Relaxed structures: InOBr on HfSe2

In the stack, the two sheets are strained by up to about 3% to share a cell.

The stack (Br20Hf12In20O20Se24), relaxed in r2SCAN+rVV10:
96
Lattice="7.3866 0 0 0 19.9037 0 0 0 26.4688" pbc="T T F"
Se 0 2.199 7.003
Se 3.693 2.199 7.003
Se 1.846 5.515 7.002
Se 5.54 5.515 7.002
Se 0 8.835 7.004
Se 3.693 8.835 7.004
Se 1.847 12.15 7.004
Se 5.54 12.15 7.004
Se 0 15.469 7.005
Se 3.693 15.469 7.005
Se 1.846 18.784 7.004
Se 5.54 18.784 7.004
Hf 0 0 8.558
Hf 3.693 0 8.558
Hf 1.847 3.318 8.556
Hf 5.54 3.318 8.556
Hf 0 6.633 8.554
Hf 3.693 6.633 8.554
Hf 1.847 9.952 8.557
Hf 5.54 9.952 8.557
Hf 0 13.268 8.56
Hf 3.693 13.268 8.56
Hf 1.847 16.587 8.56
Hf 5.54 16.587 8.56
Se 1.845 1.123 10.103
Se 5.538 1.123 10.103
Se 0.002 4.436 10.112
Se 3.696 4.436 10.112
Se 1.844 7.75 10.096
Se 5.537 7.75 10.096
Se 0.001 11.069 10.117
Se 3.695 11.069 10.117
Se 1.846 14.386 10.113
Se 5.539 14.386 10.113
Se 0.001 17.706 10.12
Se 3.694 17.706 10.12
Br 2.16 0.164 13.568
Br 5.853 0.164 13.568
Br 2.151 4.15 13.559
Br 5.845 4.15 13.559
Br 2.162 8.135 13.574
Br 5.855 8.135 13.574
Br 2.154 12.113 13.558
Br 5.847 12.113 13.558
Br 2.157 16.095 13.56
Br 5.85 16.095 13.56
In 0.311 0.169 15.503
In 4.005 0.169 15.503
In 0.309 4.15 15.5
In 4.002 4.15 15.5
In 0.31 8.132 15.505
In 4.004 8.132 15.505
In 0.309 12.113 15.499
In 4.003 12.113 15.499
In 0.31 16.093 15.499
In 4.003 16.093 15.499
O 0.31 2.16 16.197
O 4.004 2.16 16.197
O 0.311 6.14 16.197
O 4.004 6.14 16.197
O 0.31 10.123 16.199
O 4.004 10.123 16.199
O 0.311 14.103 16.198
O 4.004 14.103 16.198
O 0.31 18.082 16.199
O 4.003 18.082 16.199
O 2.155 0.171 16.833
O 5.849 0.171 16.833
O 2.157 4.151 16.831
O 5.851 4.151 16.831
O 2.155 8.131 16.835
O 5.849 8.131 16.835
O 2.157 12.112 16.831
O 5.851 12.112 16.831
O 2.157 16.093 16.831
O 5.85 16.093 16.831
In 2.158 2.161 17.53
In 5.851 2.161 17.53
In 2.158 6.139 17.53
In 5.851 6.139 17.53
In 2.156 10.121 17.529
In 5.849 10.121 17.529
In 2.158 14.104 17.53
In 5.851 14.104 17.53
In 2.157 18.085 17.53
In 5.85 18.085 17.53
Br 0.31 2.16 19.466
Br 4.004 2.16 19.466
Br 0.31 6.141 19.465
Br 4.003 6.141 19.465
Br 0.31 10.122 19.466
Br 4.003 10.122 19.466
Br 0.31 14.103 19.466
Br 4.003 14.103 19.466
Br 0.31 18.084 19.466
Br 4.003 18.084 19.466
